Relaxed structures from a DFT study of a vacancy of W beside an adatom of H in free-standing monolayer 2H-WS2

They can include metastable forms and reference structures, such as a clean host or a free molecule. Learned potentials proposed many of the starting structures, and made any amorphous part.

A slab (HS72W35, charge -2, net moment 3 μB), relaxed in HSE06:
108
Lattice="18.9535 0 0 -9.4768 16.4142 0 0 0 19" pbc="T T F"
S 3.123 1.802 7.4
S 6.311 1.818 7.395
S 9.478 1.822 7.403
S 12.644 1.817 7.418
S -0.009 1.901 7.395
S -1.585 4.591 7.403
S 1.577 4.601 7.39
S 4.73 4.556 7.395
S 7.894 4.557 7.4
S 11.056 4.556 7.405
S 14.218 4.551 7.409
S -3.159 7.305 7.399
S 0.001 7.317 7.394
S 3.16 7.309 7.398
S 6.317 7.297 7.404
S 9.473 7.297 7.405
S 12.634 7.294 7.404
S -4.73 10.026 7.399
S -1.572 10.035 7.398
S 1.583 10.039 7.403
S 4.737 10.034 7.411
S 7.896 10.042 7.419
S 11.05 10.037 7.41
S -6.293 12.745 7.403
S -3.14 12.756 7.394
S 0.009 12.765 7.402
S 3.159 12.767 7.42
S 6.302 12.766 7.425
S -7.832 15.454 7.394
S -4.703 15.479 7.39
S -1.567 15.496 7.397
S 1.582 15.499 7.411
S 4.73 15.489 7.424
S 15.827 1.798 7.451
S 9.471 12.807 7.451
S 7.992 15.556 7.651
W 4.721 2.725 8.945
W 1.547 2.774 8.936
W -6.3 16.366 8.936
W 7.89 2.732 8.955
W 11.055 2.733 8.964
W 14.221 2.734 8.976
W -1.549 2.782 8.973
W -3.164 5.493 8.961
W -0.002 5.504 8.955
W 3.159 5.489 8.952
W 6.311 5.467 8.955
W 9.473 5.469 8.958
W 12.636 5.47 8.961
W -4.735 8.209 8.958
W -1.577 8.218 8.957
W 1.579 8.218 8.958
W 4.735 8.208 8.962
W 7.894 8.207 8.965
W 11.055 8.207 8.961
W -6.302 10.927 8.962
W -3.148 10.939 8.958
W 0.003 10.944 8.961
W 3.154 10.94 8.971
W 6.306 10.935 8.981
W 9.479 10.949 8.977
W 7.841 13.641 9.015
W -7.841 13.682 8.973
W -4.711 13.66 8.955
W -1.57 13.672 8.958
W 1.575 13.675 8.971
W 4.723 13.669 8.993
W -3.143 16.405 8.952
W 0 16.411 8.962
W 3.146 16.407 8.98
W 6.257 16.384 9.014
S 3.116 1.799 10.475
S 6.302 1.82 10.506
S 9.468 1.824 10.516
S 12.631 1.828 10.529
S 15.82 1.839 10.527
S -0.009 1.885 10.5
S 4.727 4.548 10.506
S -1.58 4.606 10.52
S 1.578 4.585 10.508
S 7.89 4.555 10.511
S 11.053 4.56 10.517
S 14.216 4.566 10.522
S -3.158 7.309 10.519
S 0.001 7.314 10.519
S 3.156 7.299 10.517
S 6.314 7.287 10.517
S 9.476 7.291 10.517
S 12.636 7.295 10.516
S -4.726 10.025 10.519
S -1.575 10.033 10.519
S 1.575 10.03 10.524
S 4.727 10.017 10.53
S 7.899 10.025 10.529
S 11.062 10.028 10.522
S -6.278 12.742 10.521
S -3.142 12.758 10.519
S -0.002 12.762 10.524
S 3.139 12.755 10.538
S 9.503 12.781 10.528
S -7.848 15.464 10.501
S -4.716 15.488 10.508
S -1.577 15.497 10.517
S 1.562 15.499 10.529
S 6.279 12.73 10.567
S 4.687 15.487 10.567
S 7.892 15.5 10.599
H 7.111 15.049 11.61

A slab (HS72W35, charge -2, net moment 1 μB), relaxed in HSE06:
108
Lattice="18.9535 0 0 -9.4768 16.4142 0 0 0 19" pbc="T T F"
S 3.066 1.769 7.438
S 6.289 1.813 7.402
S 9.467 1.82 7.409
S 12.633 1.82 7.419
S 15.801 1.814 7.432
S -0.015 1.957 7.397
S 4.716 4.539 7.402
S 7.882 4.55 7.406
S -1.598 4.61 7.404
S 1.573 4.635 7.39
S 11.047 4.554 7.409
S 14.208 4.557 7.412
S -3.162 7.313 7.4
S -0.001 7.332 7.396
S 3.162 7.318 7.403
S 6.31 7.288 7.409
S 9.468 7.288 7.409
S 12.63 7.291 7.408
S -4.727 10.022 7.401
S -1.567 10.039 7.401
S 1.591 10.047 7.405
S 4.745 10.041 7.413
S 7.893 10.028 7.422
S 11.052 10.024 7.415
S -6.291 12.729 7.411
S -3.131 12.749 7.398
S 0.019 12.769 7.405
S 3.176 12.776 7.422
S 6.335 12.777 7.44
S 9.474 12.769 7.434
S -7.806 15.427 7.412
S -4.682 15.459 7.392
S -1.56 15.493 7.404
S 1.59 15.502 7.413
S 4.751 15.507 7.436
S 8.033 15.584 7.689
W 1.477 2.822 8.947
W 12.629 0 8.982
W 15.772 0.005 9.012
W 4.694 2.709 8.954
W 7.875 2.724 8.961
W 11.044 2.733 8.969
W 14.209 2.737 8.977
W -1.604 2.795 8.97
W -3.171 5.505 8.964
W -0.005 5.525 8.958
W 3.159 5.496 8.958
W 6.298 5.457 8.961
W 9.464 5.463 8.964
W 12.627 5.469 8.965
W -4.736 8.209 8.963
W -1.579 8.225 8.961
W 1.58 8.228 8.962
W 4.737 8.214 8.966
W 7.89 8.196 8.97
W 11.051 8.198 8.966
W -6.296 10.916 8.967
W -3.144 10.935 8.962
W 0.011 10.949 8.965
W 3.164 10.948 8.973
W 6.314 10.937 8.983
W 9.476 10.932 8.981
W -4.697 13.649 8.962
W 7.905 13.649 9.019
W 11.083 13.625 8.977
W -1.562 13.668 8.963
W 1.587 13.679 8.973
W 4.741 13.68 8.993
W -6.3 16.279 8.952
W -3.14 16.401 8.959
W 0.005 16.409 8.966
S 3.06 1.769 10.462
S 6.283 1.814 10.512
S 9.459 1.822 10.521
S 12.622 1.831 10.533
S -0.013 1.937 10.495
S 15.799 1.854 10.537
S 4.713 4.534 10.512
S 7.879 4.548 10.516
S -1.592 4.619 10.522
S 1.572 4.624 10.519
S 11.045 4.558 10.522
S 14.208 4.57 10.524
S -3.16 7.315 10.525
S -0.001 7.328 10.524
S 3.158 7.31 10.52
S 6.307 7.279 10.521
S 9.47 7.283 10.523
S 12.633 7.292 10.521
S -4.722 10.02 10.527
S -1.569 10.037 10.523
S 1.583 10.04 10.527
S 4.735 10.026 10.534
S 7.895 10.012 10.534
S 11.064 10.014 10.526
S -6.276 12.727 10.525
S -3.132 12.749 10.526
S 9.506 12.743 10.549
S 0.009 12.765 10.528
S 3.157 12.765 10.539
S -7.812 15.438 10.5
S -4.687 15.465 10.523
S -1.568 15.494 10.521
S 1.573 15.501 10.533
S 6.309 12.744 10.556
S 4.713 15.504 10.556
S 7.918 15.511 10.603
H 7.135 15.06 11.61

A slab (HS72W35, charge -1), relaxed in HSE06:
108
Lattice="18.9535 0 0 -9.4768 16.4142 0 0 0 19" pbc="T T F"
S 9.481 1.826 7.85
S 12.654 1.824 7.838
S 11.069 4.559 7.844
S 14.235 4.552 7.842
S 3.155 7.289 7.846
S 6.325 7.293 7.844
S 9.488 7.299 7.846
S 12.643 7.297 7.85
S 1.561 10.022 7.841
S 4.717 10.007 7.831
S 7.914 10.039 7.84
S 3.113 12.742 7.823
S 6.253 12.711 7.815
S -0.023 12.763 7.848
S 7.715 15.393 7.763
S 1.549 15.496 7.837
S 4.657 15.466 7.816
S 0.014 1.828 7.948
S 3.16 1.814 7.908
S 6.321 1.822 7.876
S 15.864 1.792 7.859
S -1.565 4.598 7.853
S 1.594 4.554 7.885
S 4.745 4.555 7.868
S 7.907 4.559 7.85
S -3.156 7.305 7.851
S 0.002 7.302 7.851
S -4.735 10.037 7.862
S -1.589 10.035 7.852
S 11.064 10.047 7.857
S -6.289 12.768 7.885
S -3.167 12.776 7.876
S 9.491 12.836 7.879
S -4.763 15.519 7.916
S -1.594 15.503 7.861
S -8.04 15.565 8.208
W 6.334 0.001 9.441
W 9.472 -0.001 9.408
W 4.754 2.743 9.443
W 7.913 2.741 9.415
W 11.073 2.733 9.399
W 14.251 2.722 9.392
W -1.48 2.784 9.419
W -3.158 5.483 9.407
W 0.004 5.498 9.423
W 3.17 5.49 9.422
W 6.333 5.477 9.41
W 9.49 5.473 9.403
W 12.651 5.465 9.402
W -4.734 8.208 9.411
W -1.577 8.215 9.411
W 1.579 8.21 9.407
W 4.735 8.2 9.399
W 7.905 8.214 9.398
W 11.062 8.213 9.407
W -6.313 10.933 9.431
W -3.155 10.944 9.423
W -0.008 10.941 9.408
W 3.14 10.93 9.393
W 6.296 10.913 9.386
W 9.481 10.965 9.406
W 4.686 13.643 9.377
W -1.58 13.68 9.422
W 1.559 13.669 9.397
W 7.789 13.663 9.375
W 6.268 16.329 9.351
W 3.13 16.406 9.389
W 3.196 0.05 9.523
W 1.621 2.743 9.473
W -7.81 13.688 9.457
W -4.725 13.675 9.458
S 12.662 1.818 10.948
S 15.856 1.757 10.908
S 6.252 12.72 10.939
S 9.438 12.826 10.936
S 7.774 15.406 10.922
S 4.69 15.469 10.932
H -8.868 16.018 10.922
S 6.35 1.836 10.989
S 9.498 1.827 10.964
S 0.003 1.916 11.011
S 3.198 1.876 11.044
S 14.231 4.54 10.957
S -1.579 4.603 10.979
S 1.595 4.603 10.991
S 4.76 4.584 10.98
S 7.916 4.569 10.967
S 11.071 4.556 10.957
S -3.157 7.3 10.968
S 0.003 7.315 10.976
S 3.163 7.309 10.971
S 6.328 7.305 10.959
S 9.482 7.298 10.958
S 12.64 7.288 10.963
S -4.73 10.017 10.979
S -1.576 10.03 10.975
S 1.574 10.03 10.963
S 4.723 10.018 10.953
S 7.898 10.041 10.951
S 11.043 10.033 10.973
S -6.278 12.724 11.022
S 3.131 12.748 10.954
S -3.137 12.758 10.995
S 0 12.761 10.97
S -4.681 15.504 11.031
S -1.56 15.502 10.985
S 1.569 15.495 10.959
S -7.697 15.411 11.237

A slab (HS72W35, charge +1), relaxed in rev-vdW-DF2:
108
Lattice="19.0394 0 0 -9.5197 16.4886 0 0 0 19" pbc="T T F"
S 3.15 1.819 7.293
S 6.349 1.828 7.321
S 9.524 1.831 7.344
S -0.007 1.936 7.298
S -1.602 4.605 7.337
S 1.591 4.646 7.312
S 4.758 4.585 7.321
S 7.932 4.58 7.335
S 11.103 4.574 7.345
S 14.274 4.565 7.349
S -3.177 7.337 7.333
S 6.347 7.332 7.344
S 9.513 7.328 7.345
S 12.685 7.324 7.338
S 0.001 7.353 7.328
S 3.18 7.35 7.336
S -4.754 10.069 7.333
S -1.576 10.082 7.336
S 1.598 10.09 7.349
S 11.09 10.079 7.349
S -6.332 12.798 7.337
S -3.151 12.813 7.327
S 0.018 12.828 7.349
S -7.845 15.514 7.297
S -4.701 15.544 7.311
S -1.564 15.567 7.336
S 12.7 1.825 7.37
S 15.894 1.79 7.412
S 4.766 10.087 7.365
S 7.931 10.086 7.37
S 3.191 12.834 7.382
S 6.35 12.836 7.42
S 9.497 12.87 7.412
S 1.599 15.572 7.365
S 4.772 15.57 7.42
S 8.096 15.667 7.735
W 1.54 2.785 8.839
W -6.338 16.43 8.839
W 6.364 0 8.902
W 9.519 0.002 8.926
W 4.74 2.736 8.881
W 7.925 2.746 8.909
W 11.1 2.749 8.93
W 14.285 2.747 8.949
W -1.559 2.793 8.943
W -0.003 5.526 8.9
W 3.182 5.512 8.902
W 6.34 5.49 8.909
W 9.514 5.493 8.917
W 12.688 5.495 8.919
W 15.85 5.513 8.914
W 4.761 8.243 8.926
W 7.93 8.239 8.93
W 11.103 8.241 8.919
W 14.277 8.243 8.911
W -1.586 8.253 8.911
W 1.588 8.253 8.916
W -3.165 10.989 8.911
W 0.004 10.995 8.923
W 3.174 10.992 8.944
W 9.521 10.998 8.949
W 12.7 10.97 8.914
W -7.88 13.742 8.942
W -4.735 13.722 8.9
W -1.579 13.737 8.916
W 1.587 13.742 8.944
W 12.678 0.007 8.962
W 6.345 10.976 8.962
W 4.754 13.737 8.99
W 7.897 13.713 9.035
W 6.305 16.471 9.035
S 3.117 1.799 10.405
S -0.017 1.858 10.423
S -7.918 15.545 10.423
S 6.323 1.832 10.473
S 9.503 1.838 10.498
S 12.678 1.85 10.523
S 15.877 1.862 10.539
S -1.592 4.638 10.491
S 1.585 4.591 10.459
S 4.748 4.56 10.473
S 7.923 4.574 10.488
S 11.098 4.585 10.498
S 14.275 4.596 10.503
S -3.175 7.342 10.489
S -0.001 7.34 10.49
S 3.17 7.326 10.493
S 6.343 7.311 10.498
S 9.52 7.319 10.498
S 12.692 7.328 10.492
S -4.749 10.068 10.489
S -1.586 10.077 10.493
S 1.58 10.071 10.505
S 4.748 10.053 10.522
S 7.941 10.054 10.522
S 11.118 10.064 10.503
S -6.299 12.791 10.491
S -3.164 12.818 10.49
S -0.008 12.821 10.505
S 3.15 12.811 10.538
S 9.551 12.82 10.539
S -4.751 15.566 10.459
S -1.59 15.571 10.493
S 1.56 15.574 10.522
S 6.309 12.769 10.574
S 4.692 15.568 10.574
S 7.871 15.537 10.704
H 7.066 15.073 11.707

A slab (HS72W35, net moment 1 μB), relaxed in rev-vdW-DF2:
108
Lattice="19.0394 0 0 -9.5197 16.4886 0 0 0 19" pbc="T T F"
S 3.129 1.804 7.326
S 6.341 1.824 7.334
S -0.003 1.974 7.3
S -1.601 4.62 7.344
S 4.753 4.577 7.335
S 7.93 4.576 7.346
S 1.592 4.658 7.321
S -3.178 7.344 7.342
S 0.002 7.362 7.336
S 3.181 7.354 7.345
S -4.756 10.073 7.346
S -1.578 10.087 7.346
S -3.155 12.814 7.342
S -7.872 15.524 7.347
S -4.71 15.541 7.33
S -1.566 15.566 7.347
S 9.523 1.829 7.354
S 12.704 1.822 7.377
S 15.903 1.793 7.414
S 11.104 4.572 7.355
S 14.277 4.563 7.358
S 6.347 7.33 7.355
S 9.514 7.326 7.356
S 12.687 7.324 7.35
S 1.599 10.094 7.357
S 4.769 10.089 7.372
S 7.93 10.082 7.382
S 11.093 10.077 7.366
S -6.34 12.804 7.361
S 0.018 12.829 7.357
S 3.193 12.834 7.388
S 6.363 12.839 7.429
S 9.505 12.85 7.42
S 1.601 15.572 7.373
S 4.773 15.567 7.421
S 8.102 15.675 7.745
W 9.521 -0.001 8.934
W 4.733 2.731 8.896
W 7.922 2.742 8.919
W 11.103 2.745 8.937
W -1.563 2.811 8.946
W 1.531 2.808 8.856
W -3.187 5.52 8.922
W -0.002 5.538 8.909
W 3.181 5.518 8.912
W 6.338 5.487 8.919
W 9.514 5.489 8.926
W 12.691 5.493 8.928
W -4.762 8.246 8.922
W 4.762 8.246 8.934
W 7.93 8.235 8.94
W 11.104 8.236 8.931
W -1.586 8.259 8.92
W 1.589 8.259 8.924
W -6.336 10.972 8.931
W -3.165 10.989 8.923
W 0.005 10.997 8.931
W -4.734 13.723 8.92
W -1.577 13.736 8.926
W -6.343 16.403 8.879
W -3.157 16.484 8.914
W 12.683 0.005 8.968
W 14.287 2.743 8.954
W 3.177 10.994 8.951
W 6.344 10.977 8.97
W 9.519 10.986 8.964
W -7.905 13.72 8.966
W 1.59 13.741 8.95
W 4.755 13.735 8.995
W 7.924 13.706 9.048
W 6.318 16.457 9.028
S 3.1 1.799 10.42
S -0.017 1.904 10.443
S 6.319 1.829 10.484
S 9.504 1.835 10.505
S 12.684 1.846 10.529
S 15.893 1.86 10.534
S -1.592 4.649 10.498
S 1.585 4.61 10.473
S 4.745 4.557 10.483
S 7.922 4.571 10.495
S 11.1 4.581 10.505
S 14.278 4.591 10.508
S -3.174 7.346 10.499
S 0 7.349 10.498
S 3.171 7.332 10.501
S 6.341 7.309 10.506
S 9.52 7.314 10.507
S 12.694 7.324 10.502
S 7.935 10.049 10.534
S -4.748 10.068 10.504
S -1.584 10.08 10.502
S 1.582 10.076 10.513
S 4.749 10.056 10.53
S 11.119 10.057 10.516
S -6.302 12.792 10.51
S -3.159 12.816 10.503
S -0.004 12.822 10.513
S 3.153 12.812 10.543
S -7.894 15.54 10.465
S -4.738 15.56 10.484
S -1.587 15.57 10.501
S 1.565 15.573 10.527
S 6.317 12.774 10.579
S 9.557 12.797 10.564
S 4.704 15.566 10.577
S 7.902 15.545 10.69
H 7.1 15.087 11.7

A slab (HS72W35, charge -1, net moment 2 μB), relaxed in rev-vdW-DF2:
108
Lattice="19.0394 0 0 -9.5197 16.4886 0 0 0 19" pbc="T T F"
S 3.121 1.802 7.374
S 6.333 1.825 7.369
S 9.516 1.83 7.379
S 12.696 1.829 7.394
S 15.882 1.812 7.417
S -0.019 1.938 7.356
S -1.601 4.625 7.372
S 1.585 4.636 7.363
S 4.747 4.572 7.369
S 7.925 4.575 7.375
S 11.102 4.576 7.38
S 14.277 4.577 7.383
S -3.173 7.344 7.372
S 3.176 7.347 7.373
S 6.343 7.326 7.379
S 9.514 7.326 7.38
S 12.69 7.327 7.378
S 0.002 7.357 7.368
S -4.747 10.069 7.372
S -1.574 10.084 7.373
S 1.597 10.09 7.379
S 4.765 10.084 7.387
S 7.932 10.08 7.394
S 11.102 10.076 7.383
S -6.316 12.79 7.373
S -3.148 12.812 7.368
S 0.017 12.827 7.379
S 3.186 12.832 7.398
S 6.353 12.833 7.417
S 9.51 12.847 7.417
S -7.852 15.504 7.358
S -4.713 15.543 7.363
S -1.569 15.566 7.373
S 1.596 15.573 7.387
S 4.771 15.574 7.417
S 8.06 15.646 7.668
W 4.73 2.731 8.935
W 7.919 2.742 8.948
W 1.52 2.791 8.918
W -0.004 5.536 8.944
W 3.176 5.516 8.944
W 6.334 5.487 8.948
W -4.728 13.717 8.945
W -6.343 16.41 8.919
W -3.155 16.481 8.945
W 12.683 0.002 8.976
W 11.099 2.747 8.958
W -1.577 2.802 8.958
W 14.28 2.753 8.969
W -3.184 5.525 8.952
W 9.512 5.492 8.952
W 12.689 5.496 8.953
W -4.756 8.246 8.951
W 4.759 8.247 8.956
W 7.929 8.238 8.958
W 11.104 8.241 8.953
W -1.583 8.258 8.95
W 1.589 8.259 8.951
W -6.327 10.969 8.953
W -3.159 10.988 8.95
W 0.009 10.998 8.955
W 3.177 10.995 8.965
W 6.343 10.983 8.975
W 9.524 10.99 8.969
W -7.882 13.722 8.959
W -1.573 13.735 8.952
W 1.59 13.742 8.965
W 4.757 13.739 8.99
W 7.915 13.713 9.017
W 0.002 16.487 8.956
W 6.314 16.487 9.017
S 3.107 1.794 10.472
S 6.321 1.827 10.516
S 9.506 1.833 10.528
S 12.683 1.843 10.542
S -0.02 1.888 10.474
S 15.877 1.86 10.547
S -1.594 4.635 10.528
S 1.583 4.611 10.511
S 4.743 4.561 10.516
S 7.921 4.573 10.523
S 11.099 4.582 10.528
S 14.276 4.594 10.533
S -3.172 7.346 10.53
S 3.172 7.335 10.527
S 6.341 7.316 10.528
S 9.517 7.321 10.528
S 12.692 7.328 10.526
S 0.002 7.35 10.529
S -4.744 10.068 10.53
S -1.578 10.081 10.53
S 1.588 10.08 10.535
S 4.754 10.065 10.542
S 7.937 10.062 10.541
S 11.116 10.066 10.533
S -6.303 12.791 10.529
S -3.154 12.815 10.529
S 0.004 12.824 10.535
S 9.549 12.819 10.547
S -7.894 15.528 10.475
S -4.735 15.554 10.512
S -1.581 15.568 10.528
S 1.574 15.573 10.543
S 3.164 12.819 10.55
S 6.325 12.79 10.571
S 4.72 15.571 10.571
S 7.923 15.567 10.647
H 7.109 15.097 11.644

A slab (HS72W35, charge -2, net moment 1 μB), relaxed in rev-vdW-DF2:
108
Lattice="19.0394 0 0 -9.5197 16.4886 0 0 0 19" pbc="T T F"
S 3.088 1.781 7.408
S 6.322 1.822 7.379
S 9.513 1.829 7.387
S 12.693 1.829 7.399
S 15.872 1.823 7.412
S -0.019 1.949 7.374
S -1.602 4.626 7.382
S 4.739 4.563 7.378
S 7.92 4.573 7.385
S 11.1 4.576 7.388
S 14.276 4.579 7.391
S 1.582 4.651 7.365
S -3.173 7.346 7.378
S 6.341 7.324 7.388
S 9.513 7.325 7.389
S 12.69 7.327 7.388
S 0.001 7.365 7.374
S 3.177 7.353 7.38
S -4.746 10.069 7.381
S -1.572 10.086 7.381
S 1.6 10.095 7.384
S 4.769 10.09 7.393
S 7.931 10.077 7.402
S 11.104 10.074 7.395
S -6.318 12.79 7.389
S -3.144 12.808 7.377
S 0.022 12.828 7.385
S 3.194 12.836 7.403
S 6.366 12.84 7.422
S 9.516 12.832 7.417
S -7.847 15.499 7.385
S -4.704 15.533 7.369
S -1.565 15.564 7.382
S 1.602 15.573 7.393
S 4.782 15.58 7.42
S 8.088 15.661 7.684
W 4.718 2.724 8.946
W 1.487 2.824 8.936
W -6.332 16.364 8.942
W 12.689 0.001 8.979
W 15.849 0.013 9.016
W 7.914 2.738 8.956
W 11.097 2.746 8.965
W -1.609 2.801 8.964
W 14.275 2.752 8.975
W -3.182 5.53 8.959
W -0.002 5.547 8.951
W 3.173 5.522 8.951
W 6.328 5.484 8.955
W 9.509 5.49 8.96
W 12.687 5.496 8.961
W -4.754 8.248 8.96
W 7.927 8.236 8.966
W 11.104 8.238 8.963
W -1.583 8.263 8.957
W 1.589 8.266 8.957
W 4.76 8.253 8.962
W -6.322 10.968 8.964
W -3.156 10.986 8.959
W 0.013 11 8.961
W 3.18 11 8.971
W 6.346 10.989 8.981
W 9.521 10.985 8.98
W -7.902 13.693 8.974
W -4.719 13.714 8.957
W -1.567 13.732 8.959
W 1.596 13.743 8.971
W 4.766 13.744 8.993
W 7.939 13.717 9.021
W -3.152 16.476 8.953
W 0.007 16.484 8.962
S 3.08 1.781 10.471
S 6.313 1.823 10.523
S 9.504 1.831 10.534
S 12.681 1.841 10.547
S -0.015 1.919 10.49
S -1.594 4.636 10.533
S 1.581 4.635 10.528
S 4.735 4.556 10.522
S 7.916 4.57 10.528
S 11.097 4.58 10.535
S 14.275 4.594 10.538
S -3.17 7.348 10.538
S 3.173 7.342 10.533
S 6.337 7.314 10.534
S 9.515 7.318 10.536
S 12.693 7.327 10.534
S 0.002 7.359 10.536
S -4.741 10.068 10.541
S -1.574 10.083 10.537
S 1.592 10.085 10.542
S 4.758 10.072 10.548
S 11.116 10.063 10.542
S -6.302 12.789 10.539
S -3.145 12.81 10.539
S 0.011 12.825 10.542
S -7.864 15.515 10.501
S -4.714 15.541 10.533
S -1.574 15.566 10.534
S 1.583 15.574 10.548
S 15.87 1.868 10.557
S 7.933 10.06 10.55
S 3.173 12.824 10.554
S 6.339 12.801 10.573
S 9.551 12.806 10.565
S 4.737 15.578 10.572
S 7.958 15.587 10.63
H 7.147 15.122 11.635
